Relaxed structures: amorphous Sn63Ga14Zn14Hf9 oxide

A learned potential made each cell by melting and quenching, and DFT then relaxed it at 0 K.

A cell of the glass, with its volume free (Ga4Hf4O65Sn23Zn5), relaxed in r2SCAN+rVV10:
101
Lattice="10.7783 0 0 0 10.7783 0 0 0 10.7783" pbc="T T T"
O 3.294 9.495 0.409
O 3.735 4.878 0.484
Ga 5.323 1.504 0.574
O 8.251 0.819 0.855
O 10.327 5.4 1.192
O 8.692 8.822 1.24
O 1.706 3.397 1.429
O 6.503 5.414 1.458
Hf 7.063 7.363 1.548
O 8.49 3.394 1.585
Hf 9.853 10.62 1.652
Sn 10.216 7.415 1.832
O 5.357 3.161 1.867
Sn 10.531 3.437 1.927
O 6.132 9.065 2.169
Sn 4.141 9.617 2.205
O 5.1 0.612 2.269
Sn 3.45 3.777 2.275
O 10.77 1.441 2.411
O 0.379 9.172 2.383
Ga 7.024 3.473 2.721
O 8.552 6.903 2.922
O 3.542 7.858 2.972
Sn 6.768 10.642 3.319
Zn 1.644 1.13 3.377
O 2.877 5.239 3.44
O 0.602 6.843 3.356
O 2.672 10.275 3.399
O 8.77 10.295 3.465
O 7.141 1.781 3.708
O 3.074 2.381 3.67
O 6.084 6.756 3.666
Sn 1.738 8.522 3.818
O 10.715 3.873 3.884
O 7.497 4.163 4.338
Sn 4.229 6.415 4.363
Sn 7.72 6.115 4.615
O 5.801 9.636 4.726
Hf 0.794 5.477 4.814
O 0.596 0.827 5.021
Ga 9.849 10.417 4.977
O 2.37 7.046 5.143
O 4.762 4.44 5.227
O 0.588 9.142 5.333
Zn 10.505 2.533 5.421
O 9.513 5.904 5.489
O 5.116 1.424 5.559
Sn 3.59 2.741 5.583
Sn 7.042 2.093 5.735
O 8.942 1.325 5.818
O 1.929 3.943 5.794
O 8.992 9.245 6.219
O 4.616 6.898 6.302
O 3.179 9.408 6.364
Sn 5.16 10.172 6.514
Ga 1.538 10.532 6.477
O 7.09 6.079 6.609
O 2.613 1.322 6.714
O 0.828 6.226 6.779
Zn 10.284 7.841 6.867
O 6.881 0.443 7.023
O 10.337 3.71 7.012
O 7.066 3.559 7.068
Hf 5.171 5.067 7.173
Sn 2.725 7.485 7.188
Sn 8.671 4.809 7.276
O 0.012 0.248 7.587
O 4.296 3.198 7.581
Sn 8.703 10.671 7.603
Sn 1.408 4.488 7.675
O 3.194 5.529 7.855
O 1.033 8.555 7.959
O 5.829 8.645 7.954
O 9.15 6.651 8.184
O 4.544 0.058 8.315
Sn 3.421 1.657 8.617
O 1.69 2.814 8.861
Sn 7.262 7.459 8.863
O 8.995 1.37 8.96
O 6.033 5.609 9.002
O 8.331 9.239 8.998
O 3.226 8.103 9.106
O 2.065 0.222 9.258
Sn 0.303 1.25 9.341
O 8.766 4.321 9.326
O 0.922 5.247 9.449
Sn 4.762 9.29 9.653
Sn 1.514 9.067 9.89
Sn 9.938 5.906 10.026
O 6.439 2.801 10.315
Sn 8.422 2.593 10.449
O 3.837 2.182 10.504
Zn 2.103 4.095 10.467
O 6.05 7.956 10.527
O 8.212 6.747 10.614
Zn 7.679 9.994 10.639
O 0.037 10.403 10.616
O 5.888 10.697 10.554
O 10.441 2.613 10.737
Sn 5.61 4.611 10.705
O 0.317 7.604 10.745

A cell of the glass, with its volume free (Ga4Hf3O63Sn23Zn5), relaxed in r2SCAN+rVV10:
98
Lattice="10.6476 0 0 0 10.6476 0 0 0 10.6476" pbc="T T T"
O 0.101 4.014 0.239
Zn 2.418 7.833 0.201
O 6.508 6.289 0.257
O 10.137 10.366 0.291
Ga 2.642 0.598 0.418
O 6.597 8.944 0.536
O 6.214 2.96 0.749
O 4.577 0.377 0.825
O 8.949 2.277 1.203
O 9.215 5.791 1.22
Sn 8.55 9.96 1.368
O 3.668 8.375 1.59
O 2.866 3.208 1.741
Sn 4.683 4.049 1.851
Sn 5.343 9.505 2.004
O 1.873 0.033 2.076
Sn 9.885 4.011 2.074
Sn 7.449 6.634 2.054
O 8.78 8.16 2.078
O 0.972 7.852 2.425
O 7.013 0.021 2.539
Hf 7.311 2.141 2.584
O 6.046 5.28 2.687
O 5.996 7.843 3.026
O 9.514 0.151 3.051
O 5.332 2.469 3.136
O 0.439 2.671 3.063
O 8.2 3.849 3.068
Sn 2.466 8.946 3.069
O 0.47 5.211 3.191
O 3.597 5.206 3.196
Sn 2.041 3.882 3.563
Sn 10.206 7.171 3.574
O 4.22 10.105 3.573
Sn 0.778 0.777 3.664
O 8.428 6.293 3.85
Sn 4.83 6.58 4.145
O 2.551 1.86 4.287
Sn 4.458 1.227 4.471
O 7.681 1.824 4.485
O 3.057 7.569 4.503
Zn 7.582 4.694 4.696
O 1.613 9.777 4.681
O 9.585 8.715 4.768
Hf 8.394 10.628 4.897
O 10.253 0.86 5.336
O 6.055 0.306 5.449
O 5.89 5.452 5.404
O 2.399 4.289 5.484
O 0.44 6.807 5.643
O 5.282 7.912 5.823
O 4.697 2.416 6.117
Sn 2.245 8.421 6.191
O 10.462 3.798 6.412
O 7.593 3.756 6.462
O 7.984 9.292 6.474
Sn 6.564 2.029 6.75
Sn 9.627 7.982 6.688
Zn 5.379 9.609 6.745
Sn 1.274 5.277 6.771
O 8.36 6.354 6.761
O 8.329 1.056 6.939
Zn 3.04 2.941 6.865
Sn 6.389 6.739 6.928
O 3.443 9.824 6.993
Sn 10.414 1.76 7.083
O 1.742 1.527 7.29
O 2.663 6.721 7.29
O 0.696 8.898 7.375
Sn 8.993 4.521 7.669
O 6.063 0.302 8.116
O 2.465 4.235 8.211
Ga 2.728 0.3 8.273
O 5.476 5.583 8.303
O 10.548 5.793 8.25
O 6.523 8.282 8.333
Hf 8.005 10.118 8.366
O 10.061 0.319 8.563
O 6.309 2.796 8.72
O 9.679 2.817 8.664
O 9.189 8.495 8.704
Sn 3.506 5.798 8.989
O 3.754 1.432 9.342
Ga 0.226 9.328 9.323
O 8.237 5.035 9.396
O 4.044 7.592 9.681
O 2.063 9.946 9.719
Sn 5.684 1.269 9.946
Sn 6.396 4.493 9.852
Ga 5.854 7.762 9.968
O 7.635 0.487 10.239
Sn 10.055 1.686 10.293
Sn 10.554 5.964 10.292
O 1.385 1.838 10.45
O 2.018 5.738 10.415
O 0.545 7.83 10.362
O 4.417 4.551 10.467
Zn 2.072 3.679 10.596
